Relaxed structures: KLaTi2O6

In KLaTi2O6, every Ti atom was replaced by Zr, Nb or Ru. Each began in the structure of KLaTi2O6, and the atoms and the lattice relaxed within its symmetry.

KLaTi2O6 (C2/m), relaxed in r2SCAN (VASP):
{"group": "C2/m", "cell": {"a": 11.405, "b": 5.418, "c": 5.901, "beta": 111.8}, "sites": [["K", "2a", 0, 0, 0], ["La", "2d", 0, 0.5, 0.5], ["O", "4i", 0.1318, 0.5, 0.2613], ["O", "8j", 0.1469, 0.2533, 0.8212], ["Ti", "4i", 0.2231, 0.5, 0.0794]]}

KLaTi2O6 (C2/m), relaxed in PBEsol (VASP):
{"group": "C2/m", "cell": {"a": 11.341, "b": 5.392, "c": 5.869, "beta": 111.86}, "sites": [["K", "2a", 0, 0, 0], ["La", "2d", 0, 0.5, 0.5], ["O", "4i", 0.1316, 0.5, 0.2621], ["O", "8j", 0.1462, 0.2533, 0.8204], ["Ti", "4i", 0.2227, 0.5, 0.0789]]}

KLaZr2O6 (C2/m), relaxed in PBEsol (VASP):
{"group": "C2/m", "cell": {"a": 11.813, "b": 5.72, "c": 6.021, "beta": 113.22}, "sites": [["K", "2a", 0, 0, 0], ["La", "2d", 0, 0.5, 0.5], ["O", "4i", 0.1341, 0.5, 0.2975], ["O", "8j", 0.1395, 0.2558, 0.8233], ["Zr", "4i", 0.2247, 0.5, 0.0967]]}

KLaNb2O6 (C2/m), unstable to distortion according to a learned potential, relaxed in PBEsol (VASP):
{"group": "C2/m", "cell": {"a": 11.88, "b": 5.485, "c": 5.88, "beta": 112.45}, "sites": [["K", "2a", 0, 0, 0], ["La", "2d", 0, 0.5, 0.5], ["Nb", "4i", 0.2171, 0.5, 0.0693], ["O", "4i", 0.1253, 0.5, 0.2548], ["O", "8j", 0.1428, 0.2415, 0.7993]]}

KLaRu2O6 (C2/m), spin-polarized, unstable to distortion according to a learned potential, relaxed in PBEsol (VASP):
{"group": "C2/m", "cell": {"a": 11.906, "b": 5.871, "c": 5.208, "beta": 113.27}, "sites": [["K", "2a", 0, 0, 0], ["La", "2d", 0, 0.5, 0.5], ["O", "4i", 0.1247, 0.5, 0.2436], ["O", "8j", 0.1433, 0.2336, 0.817], ["Ru", "4i", 0.2293, 0.5, 0.0679]]}

KLaNb2O6 (C2/m), held on the lattice of KLaTi2O6, relaxed in r2SCAN (VASP):
{"group": "C2/m", "cell": {"a": 11.406, "b": 5.419, "c": 5.901, "beta": 111.8}, "sites": [["K", "2a", 0, 0, 0], ["La", "2d", 0, 0.5, 0.5], ["Nb", "4i", 0.2169, 0.5, 0.0678], ["O", "4i", 0.1246, 0.5, 0.2572], ["O", "8j", 0.1393, 0.2403, 0.7993]]}

KLaNb2O6 (C2/m), held on the lattice of KLaTi2O6, relaxed in PBEsol (VASP):
{"group": "C2/m", "cell": {"a": 11.342, "b": 5.392, "c": 5.868, "beta": 111.87}, "sites": [["K", "2a", 0, 0, 0], ["La", "2d", 0, 0.5, 0.5], ["Nb", "4i", 0.2162, 0.5, 0.0642], ["O", "4i", 0.122, 0.5, 0.2514], ["O", "8j", 0.1394, 0.2389, 0.7953]]}
